Relaxed structures from a DFT study of H at the coincidence interface of Rh(111) with TiN(001)

They can include metastable forms and reference structures, such as a clean host or a free molecule. Learned potentials proposed many of the starting structures, and made any amorphous part.

A periodic cell (HN44Rh96Ti44), relaxed in r2SCAN with the first 38 atoms held:
185
Lattice="-2.6874 9.3093 0 -10.7495 0 0 0.4083 1.3822 21.9983" pbc="T T T"
N -6.881 10.196 18.382
Ti -6.222 1.343 18.542
N -8.317 1.757 18.542
N -1.761 2.547 18.546
Ti -3.831 2.932 18.534
N -5.904 3.469 18.491
Ti -7.936 3.831 18.547
N -10.029 4.297 18.529
N -3.457 5.067 18.523
Ti -5.543 5.539 18.524
N -7.606 6.022 18.494
N -11.761 6.814 18.474
N -5.158 7.612 18.507
Ti -7.256 8.15 18.543
N -9.307 8.539 18.509
Ti -4.852 9.744 18.547
Ti -10.439 2.173 18.62
Ti -1.404 4.754 18.635
Ti -9.648 6.369 18.592
Ti -3.11 7.27 18.577
Ti -11.348 8.917 18.623
N -2.752 9.334 18.558
Rh -2.211 2.111 20.636
Rh -3.568 4.478 20.612
Rh -7.611 6.613 20.608
Rh -4.902 6.829 20.635
Rh -8.946 8.991 20.632
Rh -7.676 2.021 20.659
Rh -6.253 4.283 20.658
Rh -3.489 9.085 20.696
Rh -4.891 2.052 20.825
Rh -9.053 4.38 20.77
Rh -6.227 9.084 20.819
Rh -2.175 6.724 20.885
Rh -10.283 2.064 21.022
Rh -0.878 4.394 21.004
Rh -10.323 6.718 20.964
Rh -11.631 9.037 21.001
Rh -6.695 4.53 0.896
Rh -8.053 6.854 0.935
Rh -9.41 9.183 0.949
Rh -8.055 2.214 0.952
Rh -5.35 2.226 0.956
Rh -2.69 2.23 1.02
Rh -9.372 4.551 1.041
Rh -4.022 4.581 0.955
Rh -5.346 6.9 0.973
Rh -6.693 9.216 0.983
Rh -4.021 9.2 1.05
Rh -1.308 4.544 1.148
Rh -10.706 6.893 1.116
Rh -2.664 6.87 1.098
Rh -12.046 9.218 1.141
Rh -10.705 2.224 1.154
Rh -5.371 3.77 3.129
Rh -6.711 6.088 3.139
Rh -6.702 1.445 3.166
Rh -4.038 1.443 3.164
Rh -1.34 1.441 3.229
Rh -8.028 3.771 3.182
Rh -2.698 3.771 3.212
Rh -9.365 6.1 3.232
Rh -4.042 6.098 3.189
Rh -8.053 8.42 3.165
Rh -5.382 8.424 3.18
Rh -2.669 8.424 3.241
Rh -9.356 1.453 3.275
Rh -10.704 3.777 3.274
Rh -12.06 6.101 3.263
Rh -10.705 8.434 3.266
Rh -10.726 0.671 5.403
Rh -5.39 0.656 5.375
Rh -2.692 0.657 5.357
Rh -6.725 2.987 5.402
Rh -4.047 2.99 5.355
Rh -1.326 2.993 5.379
Rh -8.059 5.317 5.428
Rh -5.392 5.319 5.352
Rh -2.674 5.316 5.365
Rh -6.738 7.646 5.365
Rh -4.022 7.64 5.359
Rh -12.059 7.664 5.431
Rh -8.033 0.671 5.48
Rh -9.374 3.002 5.462
Rh -10.719 5.335 5.458
Rh -9.398 7.655 5.464
Rh -5.387 2.196 7.536
Rh -2.687 2.212 7.498
Rh -4.037 4.55 7.491
Rh -1.344 4.536 7.539
Rh -5.388 6.884 7.498
Rh -2.679 6.859 7.515
Rh -6.738 9.202 7.525
Rh -4.028 9.184 7.511
Rh -10.748 2.219 7.562
Rh -6.726 4.532 7.577
Rh -8.078 6.876 7.621
Rh -12.088 9.204 7.618
Rh -8.027 2.226 7.727
Rh -9.378 4.563 7.716
Rh -10.74 6.892 7.701
Rh -9.392 9.19 7.769
Rh -4.002 1.44 9.682
Rh -1.347 1.426 9.744
Rh -5.343 3.698 9.691
Rh -2.687 3.748 9.717
Rh -6.745 6.105 9.721
Rh -4.019 6.108 9.685
Rh -5.38 8.424 9.684
Rh -9.477 1.426 9.789
Rh -10.83 3.738 9.756
Rh -1.422 6.054 9.76
Rh -2.74 8.402 9.755
Rh -7.988 8.387 9.984
Rh -10.846 8.453 10.042
Rh -6.681 1.41 10.072
Rh -8.103 3.749 10.091
Rh -9.472 6.107 10.094
H -5.349 5.257 10.405
Ti -1.727 2.638 12.014
Ti -3.419 5.093 12.004
Ti -5.108 7.575 12.005
Ti -4.123 0.833 12.07
Ti -8.368 1.755 12.117
Ti -5.864 3.415 12.13
Ti -10.068 4.267 12.107
Ti -7.583 5.963 12.114
Ti -11.796 6.842 12.092
Ti -2.742 9.44 12.074
N -6.263 1.328 12.19
N -7.96 3.857 12.21
N -9.667 6.371 12.205
N -7.238 8.075 12.174
Ti -9.324 8.527 12.163
N -11.376 8.915 12.178
N -10.418 2.183 12.322
N -3.8 3.004 12.307
N -1.376 4.707 12.339
N -3.074 7.228 12.312
N -4.78 9.774 12.285
N -5.5 5.522 12.388
N -6.864 10.194 14.244
Ti -6.264 1.32 14.294
N -8.337 1.737 14.276
Ti -10.421 2.168 14.334
N -1.734 2.583 14.313
Ti -3.791 2.996 14.292
N -5.888 3.421 14.281
Ti -7.977 3.855 14.317
N -10.048 4.281 14.292
Ti -1.373 4.719 14.317
N -3.437 5.116 14.325
Ti -5.513 5.541 14.322
N -7.605 5.97 14.276
Ti -9.683 6.381 14.302
N -11.756 6.819 14.28
Ti -3.086 7.247 14.302
N -5.154 7.66 14.28
Ti -7.228 8.081 14.29
N -9.315 8.507 14.261
Ti -11.4 8.923 14.316
N -2.712 9.355 14.288
Ti -4.775 9.767 14.29
N -6.265 1.324 16.416
Ti -8.344 1.734 16.413
Ti -1.737 2.578 16.446
N -3.813 3.002 16.439
Ti -5.896 3.443 16.391
N -7.972 3.86 16.436
Ti -10.048 4.275 16.441
Ti -7.611 6.003 16.4
N -9.68 6.401 16.436
Ti -11.756 6.82 16.437
Ti -5.155 7.641 16.413
N -7.237 8.089 16.419
Ti -9.318 8.527 16.379
Ti -2.717 9.354 16.435
N -4.791 9.766 16.441
Ti -6.864 10.186 16.361
N -10.413 2.159 16.483
N -1.37 4.69 16.483
Ti -3.436 5.106 16.451
N -5.524 5.545 16.453
N -3.082 7.23 16.462
N -11.394 8.938 16.452

A periodic cell (HN44Rh96Ti44), relaxed in r2SCAN with the first 38 atoms held:
185
Lattice="-2.6874 9.3093 0 -10.7495 0 0 0.4083 1.3822 21.9983" pbc="T T T"
N -6.881 10.196 18.382
Ti -6.222 1.343 18.542
N -8.317 1.757 18.542
N -1.761 2.547 18.546
Ti -3.831 2.932 18.534
N -5.904 3.469 18.491
Ti -7.936 3.831 18.547
N -10.029 4.297 18.529
N -3.457 5.067 18.523
Ti -5.543 5.539 18.524
N -7.606 6.022 18.494
N -11.761 6.814 18.474
N -5.158 7.612 18.507
Ti -7.256 8.15 18.543
N -9.307 8.539 18.509
Ti -4.852 9.744 18.547
Ti -10.439 2.173 18.62
Ti -1.404 4.754 18.635
Ti -9.648 6.369 18.592
Ti -3.11 7.27 18.577
Ti -11.348 8.917 18.623
N -2.752 9.334 18.558
Rh -2.211 2.111 20.636
Rh -3.568 4.478 20.612
Rh -7.611 6.613 20.608
Rh -4.902 6.829 20.635
Rh -8.946 8.991 20.632
Rh -7.676 2.021 20.659
Rh -6.253 4.283 20.658
Rh -3.489 9.085 20.696
Rh -4.891 2.052 20.825
Rh -9.053 4.38 20.77
Rh -6.227 9.084 20.819
Rh -2.175 6.724 20.885
Rh -10.283 2.064 21.022
Rh -0.878 4.394 21.004
Rh -10.323 6.718 20.964
Rh -11.631 9.037 21.001
Rh -6.693 4.532 0.897
Rh -8.052 6.856 0.938
Rh -8.053 2.216 0.956
Rh -5.349 2.228 0.957
Rh -2.689 2.232 1.02
Rh -9.37 4.553 1.044
Rh -4.02 4.582 0.955
Rh -5.344 6.901 0.972
Rh -9.407 9.185 0.953
Rh -6.694 9.217 0.984
Rh -4.022 9.201 1.048
Rh -10.703 6.895 1.118
Rh -2.661 6.871 1.1
Rh -12.043 9.218 1.142
Rh -10.702 2.224 1.153
Rh -1.306 4.545 1.15
Rh -5.37 3.772 3.13
Rh -6.708 6.091 3.141
Rh -6.699 1.448 3.173
Rh -4.036 1.445 3.164
Rh -1.339 1.441 3.225
Rh -8.024 3.775 3.187
Rh -2.698 3.773 3.211
Rh -9.36 6.104 3.238
Rh -4.042 6.1 3.189
Rh -8.051 8.422 3.175
Rh -5.38 8.427 3.178
Rh -2.665 8.426 3.242
Rh -9.351 1.454 3.274
Rh -10.7 3.779 3.274
Rh -12.057 6.104 3.264
Rh -10.702 8.435 3.27
Rh -10.724 0.676 5.399
Rh -5.388 0.667 5.395
Rh -2.692 0.659 5.358
Rh -6.721 2.989 5.415
Rh -4.047 2.992 5.356
Rh -1.328 2.995 5.373
Rh -8.051 5.321 5.439
Rh -5.391 5.32 5.354
Rh -2.675 5.319 5.363
Rh -4.024 7.643 5.357
Rh -12.058 7.666 5.438
Rh -6.735 7.651 5.369
Rh -8.03 0.673 5.481
Rh -9.369 3.005 5.461
Rh -10.713 5.335 5.455
Rh -9.381 7.656 5.482
Rh -2.685 2.213 7.493
Rh -1.34 4.536 7.53
Rh -4.034 4.554 7.489
Rh -5.386 6.887 7.493
Rh -2.688 6.863 7.515
Rh -6.734 9.206 7.537
Rh -4.025 9.189 7.509
Rh -10.748 2.225 7.554
Rh -5.383 2.212 7.569
Rh -6.719 4.534 7.597
Rh -12.091 9.214 7.616
Rh -8.024 2.228 7.727
Rh -9.374 4.561 7.713
Rh -10.74 6.891 7.656
Rh -8.057 6.869 7.674
Rh -9.386 9.193 7.777
Rh -1.342 1.43 9.737
Rh -3.987 1.45 9.689
Rh -2.69 3.739 9.707
Rh -5.316 3.773 9.725
Rh -1.488 6.019 9.73
Rh -4.061 6.095 9.682
Rh -5.364 8.415 9.679
Rh -9.488 1.452 9.791
Rh -10.825 3.739 9.758
Rh -6.654 6.072 9.77
Rh -2.737 8.408 9.756
Rh -7.955 8.387 10.013
Rh -10.806 8.558 10.021
Rh -6.638 1.437 10.079
Rh -8.067 3.746 10.092
Rh -9.38 6.078 10.064
H -10.932 6.88 10.344
Ti -3.428 5.087 11.95
Ti -1.727 2.638 12.017
Ti -5.1 7.579 12.025
Ti -4.126 0.837 12.073
Ti -8.366 1.748 12.121
Ti -5.863 3.421 12.103
Ti -10.067 4.268 12.106
Ti -7.59 5.969 12.129
Ti -2.739 9.443 12.056
N -6.264 1.327 12.191
N -7.966 3.852 12.21
N -9.655 6.367 12.22
Ti -11.82 6.849 12.211
N -7.243 8.08 12.169
Ti -9.322 8.513 12.183
N -11.38 8.915 12.196
N -10.418 2.184 12.32
N -3.801 3.003 12.307
N -1.378 4.709 12.338
N -5.501 5.521 12.3
N -3.074 7.23 12.302
N -4.779 9.78 12.287
N -6.864 10.196 14.244
Ti -6.261 1.326 14.293
N -8.337 1.739 14.278
Ti -10.421 2.17 14.335
N -1.736 2.583 14.312
Ti -3.795 3.001 14.287
N -5.889 3.427 14.271
Ti -7.973 3.851 14.314
N -10.049 4.28 14.294
Ti -1.38 4.709 14.316
N -3.444 5.117 14.322
Ti -5.512 5.539 14.296
N -7.599 5.967 14.27
Ti -9.674 6.371 14.317
N -11.76 6.818 14.29
Ti -3.096 7.246 14.314
N -5.158 7.658 14.27
Ti -7.225 8.085 14.29
N -9.314 8.508 14.268
Ti -11.403 8.939 14.325
N -2.714 9.357 14.292
Ti -4.774 9.771 14.288
N -6.264 1.326 16.416
Ti -8.343 1.734 16.414
Ti -1.738 2.58 16.446
N -3.815 3.003 16.437
Ti -5.894 3.449 16.39
N -7.972 3.86 16.435
Ti -10.047 4.275 16.443
N -5.523 5.543 16.438
Ti -7.611 6.001 16.393
N -9.678 6.4 16.444
Ti -11.756 6.82 16.423
Ti -5.155 7.637 16.405
N -7.237 8.089 16.417
Ti -9.317 8.526 16.38
Ti -2.72 9.357 16.439
N -4.792 9.767 16.44
Ti -6.866 10.188 16.361
N -10.414 2.16 16.483
N -1.372 4.688 16.483
Ti -3.44 5.104 16.45
N -3.086 7.231 16.463
N -11.395 8.94 16.457

A periodic cell (HN44Rh96Ti44), relaxed in r2SCAN with the first 38 atoms held:
185
Lattice="-2.6874 9.3093 0 -10.7495 0 0 0.4083 1.3822 21.9983" pbc="T T T"
N -6.881 10.196 18.382
Ti -6.222 1.343 18.542
N -8.317 1.757 18.542
N -1.761 2.547 18.546
Ti -3.831 2.932 18.534
N -5.904 3.469 18.491
Ti -7.936 3.831 18.547
N -10.029 4.297 18.529
N -3.457 5.067 18.523
Ti -5.543 5.539 18.524
N -7.606 6.022 18.494
N -11.761 6.814 18.474
N -5.158 7.612 18.507
Ti -7.256 8.15 18.543
N -9.307 8.539 18.509
Ti -4.852 9.744 18.547
Ti -10.439 2.173 18.62
Ti -1.404 4.754 18.635
Ti -9.648 6.369 18.592
Ti -3.11 7.27 18.577
Ti -11.348 8.917 18.623
N -2.752 9.334 18.558
Rh -2.211 2.111 20.636
Rh -3.568 4.478 20.612
Rh -7.611 6.613 20.608
Rh -4.902 6.829 20.635
Rh -8.946 8.991 20.632
Rh -7.676 2.021 20.659
Rh -6.253 4.283 20.658
Rh -3.489 9.085 20.696
Rh -4.891 2.052 20.825
Rh -9.053 4.38 20.77
Rh -6.227 9.084 20.819
Rh -2.175 6.724 20.885
Rh -10.283 2.064 21.022
Rh -0.878 4.394 21.004
Rh -10.323 6.718 20.964
Rh -11.631 9.037 21.001
Rh -6.699 4.535 0.896
Rh -8.057 6.858 0.934
Rh -9.413 9.188 0.949
Rh -8.058 2.217 0.95
Rh -5.355 2.23 0.956
Rh -2.695 2.236 1.017
Rh -9.376 4.556 1.041
Rh -4.026 4.585 0.954
Rh -5.349 6.904 0.972
Rh -6.698 9.22 0.984
Rh -4.026 9.205 1.049
Rh -10.709 2.231 1.149
Rh -1.313 4.55 1.148
Rh -10.709 6.897 1.118
Rh -2.667 6.874 1.097
Rh -12.05 9.222 1.141
Rh -5.377 3.777 3.127
Rh -6.716 6.095 3.138
Rh -1.345 1.449 3.225
Rh -6.71 1.452 3.167
Rh -4.044 1.451 3.163
Rh -8.034 3.776 3.18
Rh -2.704 3.778 3.21
Rh -9.37 6.107 3.234
Rh -4.047 6.105 3.187
Rh -8.059 8.427 3.164
Rh -5.388 8.432 3.178
Rh -2.674 8.432 3.238
Rh -9.364 1.461 3.269
Rh -10.709 3.785 3.272
Rh -12.067 6.109 3.264
Rh -10.713 8.441 3.267
Rh -5.397 5.328 5.35
Rh -10.731 0.682 5.401
Rh -5.399 0.677 5.378
Rh -2.696 0.672 5.351
Rh -6.732 2.996 5.403
Rh -4.055 3.002 5.354
Rh -1.334 3.004 5.378
Rh -8.063 5.327 5.427
Rh -2.68 5.327 5.364
Rh -4.027 7.65 5.356
Rh -12.071 7.671 5.439
Rh -6.742 7.658 5.36
Rh -8.046 0.682 5.478
Rh -9.383 3.012 5.458
Rh -10.725 5.344 5.458
Rh -9.403 7.66 5.465
Rh -2.697 2.227 7.497
Rh -4.042 4.565 7.487
Rh -1.351 4.55 7.538
Rh -5.393 6.899 7.493
Rh -2.693 6.872 7.521
Rh -6.737 9.225 7.504
Rh -4.037 9.198 7.507
Rh -10.761 2.233 7.56
Rh -5.396 2.227 7.557
Rh -6.731 4.54 7.574
Rh -8.065 6.877 7.614
Rh -12.103 9.22 7.626
Rh -8.041 2.242 7.729
Rh -9.386 4.573 7.715
Rh -10.748 6.903 7.705
Rh -9.413 9.213 7.703
Rh -1.37 1.437 9.737
Rh -4.016 1.459 9.697
Rh -5.334 3.775 9.721
Rh -2.705 3.77 9.709
Rh -6.632 6.052 9.735
Rh -4.062 6.1 9.688
Rh -5.41 8.431 9.678
Rh -9.503 1.449 9.801
Rh -10.849 3.742 9.753
Rh -1.463 6.078 9.752
Rh -2.769 8.413 9.76
Rh -8.059 8.498 9.826
Rh -6.7 1.45 10.065
Rh -8.104 3.765 10.091
Rh -9.568 6.095 10.099
Rh -10.874 8.48 10.052
H -8.005 6.822 10.355
Ti -1.728 2.635 12.007
Ti -3.43 5.095 11.975
Ti -5.122 7.582 11.987
Ti -4.115 0.813 12.085
Ti -8.361 1.746 12.121
Ti -5.858 3.406 12.084
Ti -10.066 4.259 12.116
Ti -11.781 6.836 12.091
Ti -2.745 9.434 12.078
N -6.255 1.313 12.183
N -7.961 3.848 12.212
Ti -7.582 5.955 12.218
N -9.667 6.369 12.226
Ti -9.295 8.512 12.153
N -11.364 8.908 12.175
N -10.415 2.177 12.312
N -3.797 2.998 12.309
N -1.372 4.701 12.338
N -5.504 5.518 12.307
N -3.074 7.226 12.313
N -7.206 8.059 12.278
N -4.775 9.768 12.289
Ti -6.259 1.319 14.293
N -8.334 1.73 14.274
Ti -10.42 2.163 14.334
N -1.733 2.579 14.312
Ti -3.791 2.993 14.283
N -5.885 3.421 14.272
Ti -7.968 3.837 14.316
N -10.046 4.275 14.295
Ti -1.38 4.713 14.312
N -3.438 5.114 14.317
Ti -5.498 5.532 14.307
N -7.596 5.958 14.288
Ti -9.692 6.379 14.316
N -11.754 6.817 14.28
Ti -3.081 7.244 14.291
N -5.145 7.651 14.294
Ti -7.222 8.085 14.305
N -9.31 8.504 14.265
Ti -11.393 8.921 14.311
N -2.708 9.351 14.287
Ti -4.77 9.765 14.297
N -6.86 10.195 14.25
N -6.264 1.323 16.417
Ti -8.341 1.733 16.412
Ti -1.735 2.579 16.446
N -3.813 3.002 16.437
Ti -5.892 3.441 16.392
N -7.971 3.855 16.436
Ti -10.049 4.271 16.441
Ti -3.439 5.105 16.45
N -5.52 5.54 16.442
Ti -7.608 5.997 16.39
N -9.681 6.399 16.442
Ti -11.755 6.816 16.439
Ti -5.152 7.636 16.418
N -7.234 8.087 16.436
Ti -9.317 8.527 16.385
Ti -2.716 9.352 16.435
N -4.789 9.764 16.443
Ti -6.863 10.185 16.364
N -10.412 2.157 16.482
N -1.37 4.688 16.482
N -3.081 7.228 16.461
N -11.391 8.936 16.45

A periodic cell (HN44Rh96Ti44), relaxed in r2SCAN with the first 38 atoms held:
185
Lattice="-2.6874 9.3093 0 -10.7495 0 0 0.4083 1.3822 21.9983" pbc="T T T"
N -6.881 10.196 18.382
Ti -6.222 1.343 18.542
N -8.317 1.757 18.542
N -1.761 2.547 18.546
Ti -3.831 2.932 18.534
N -5.904 3.469 18.491
Ti -7.936 3.831 18.547
N -10.029 4.297 18.529
N -3.457 5.067 18.523
Ti -5.543 5.539 18.524
N -7.606 6.022 18.494
N -11.761 6.814 18.474
N -5.158 7.612 18.507
Ti -7.256 8.15 18.543
N -9.307 8.539 18.509
Ti -4.852 9.744 18.547
Ti -10.439 2.173 18.62
Ti -1.404 4.754 18.635
Ti -9.648 6.369 18.592
Ti -3.11 7.27 18.577
Ti -11.348 8.917 18.623
N -2.752 9.334 18.558
Rh -2.211 2.111 20.636
Rh -3.568 4.478 20.612
Rh -7.611 6.613 20.608
Rh -4.902 6.829 20.635
Rh -8.946 8.991 20.632
Rh -7.676 2.021 20.659
Rh -6.253 4.283 20.658
Rh -3.489 9.085 20.696
Rh -4.891 2.052 20.825
Rh -9.053 4.38 20.77
Rh -6.227 9.084 20.819
Rh -2.175 6.724 20.885
Rh -10.283 2.064 21.022
Rh -0.878 4.394 21.004
Rh -10.323 6.718 20.964
Rh -11.631 9.037 21.001
Rh -6.688 4.527 0.894
Rh -8.047 6.851 0.936
Rh -8.048 2.21 0.951
Rh -5.343 2.224 0.955
Rh -2.684 2.227 1.02
Rh -9.365 4.551 1.04
Rh -4.016 4.578 0.954
Rh -5.339 6.899 0.97
Rh -9.402 9.18 0.951
Rh -6.688 9.213 0.984
Rh -10.697 2.224 1.149
Rh -1.302 4.542 1.147
Rh -10.698 6.891 1.117
Rh -2.656 6.867 1.098
Rh -12.038 9.215 1.139
Rh -4.015 9.197 1.051
Rh -5.362 3.766 3.126
Rh -6.7 6.083 3.137
Rh -6.692 1.442 3.168
Rh -4.028 1.438 3.163
Rh -1.328 1.437 3.226
Rh -8.017 3.768 3.177
Rh -2.688 3.766 3.21
Rh -9.352 6.097 3.235
Rh -4.031 6.093 3.185
Rh -8.043 8.416 3.168
Rh -5.371 8.42 3.179
Rh -2.656 8.419 3.239
Rh -9.344 1.45 3.269
Rh -10.691 3.774 3.269
Rh -12.049 6.097 3.263
Rh -10.694 8.43 3.268
Rh -5.378 5.306 5.341
Rh -10.704 0.667 5.391
Rh -5.377 0.658 5.383
Rh -2.676 0.654 5.354
Rh -6.711 2.981 5.403
Rh -4.034 2.984 5.353
Rh -1.311 2.99 5.374
Rh -8.043 5.314 5.434
Rh -2.66 5.311 5.363
Rh -6.724 7.642 5.361
Rh -4.006 7.632 5.352
Rh -12.046 7.654 5.437
Rh -8.018 0.663 5.48
Rh -9.357 2.998 5.456
Rh -10.703 5.33 5.454
Rh -9.375 7.645 5.479
Rh -2.668 2.207 7.493
Rh -4.019 4.545 7.485
Rh -1.324 4.532 7.533
Rh -2.668 6.848 7.522
Rh -5.372 6.858 7.471
Rh -6.716 9.197 7.513
Rh -4.002 9.182 7.492
Rh -10.73 2.215 7.553
Rh -5.374 2.206 7.553
Rh -6.709 4.522 7.585
Rh -12.073 9.195 7.614
Rh -8.013 2.219 7.724
Rh -9.362 4.551 7.713
Rh -10.724 6.883 7.698
Rh -8.046 6.852 7.657
Rh -9.375 9.186 7.751
Rh -5.309 8.347 9.619
Rh -1.322 1.418 9.727
Rh -3.998 1.494 9.671
Rh -5.318 3.767 9.723
Rh -2.671 3.755 9.707
Rh -4.039 6.066 9.684
Rh -9.463 1.418 9.786
Rh -10.815 3.728 9.75
Rh -1.409 6.048 9.762
Rh -6.66 6.055 9.768
Rh -2.712 8.393 9.762
Rh -8.032 8.352 9.931
Rh -10.825 8.451 10.037
Rh -6.67 1.422 10.069
Rh -8.079 3.748 10.095
Rh -9.459 6.09 10.086
H -6.483 9.308 10.412
Ti -1.736 2.626 11.986
Ti -3.437 5.083 11.974
Ti -5.125 7.59 12.013
Ti -8.37 1.749 12.115
Ti -5.874 3.42 12.091
Ti -10.078 4.267 12.102
Ti -7.597 5.99 12.117
Ti -11.802 6.852 12.082
Ti -2.758 9.449 12.087
Ti -4.142 0.872 12.236
N -6.266 1.328 12.19
N -7.97 3.857 12.209
N -9.674 6.375 12.2
N -7.24 8.075 12.247
Ti -9.317 8.53 12.165
N -11.378 8.918 12.177
N -10.427 2.187 12.322
N -3.807 2.999 12.315
N -1.381 4.703 12.335
N -5.51 5.532 12.301
N -3.09 7.233 12.302
N -4.788 9.787 12.305
Ti -6.283 1.336 14.304
N -8.344 1.74 14.276
Ti -10.423 2.178 14.335
N -1.739 2.587 14.324
Ti -3.795 3.02 14.304
N -5.895 3.431 14.273
Ti -7.978 3.86 14.309
N -10.053 4.284 14.29
Ti -1.38 4.72 14.305
N -3.446 5.122 14.314
Ti -5.518 5.542 14.297
N -7.608 5.967 14.273
Ti -9.692 6.379 14.304
N -11.761 6.821 14.275
Ti -3.09 7.24 14.295
N -5.156 7.658 14.284
Ti -7.234 8.067 14.307
N -9.32 8.51 14.268
Ti -11.405 8.922 14.312
N -2.713 9.356 14.29
Ti -4.767 9.769 14.309
N -6.87 10.205 14.274
N -6.27 1.328 16.422
Ti -8.345 1.735 16.413
N -3.817 3.008 16.442
Ti -5.9 3.453 16.393
N -7.975 3.861 16.433
Ti -10.051 4.278 16.441
Ti -3.44 5.107 16.45
N -5.526 5.545 16.439
Ti -7.613 6.003 16.398
N -9.683 6.402 16.437
Ti -11.758 6.82 16.436
Ti -5.156 7.635 16.414
N -7.239 8.086 16.432
Ti -9.322 8.526 16.384
Ti -2.72 9.355 16.434
N -4.79 9.767 16.449
Ti -6.869 10.188 16.352
N -10.415 2.161 16.484
Ti -1.736 2.585 16.451
N -1.373 4.692 16.481
N -3.084 7.231 16.46
N -11.396 8.938 16.451
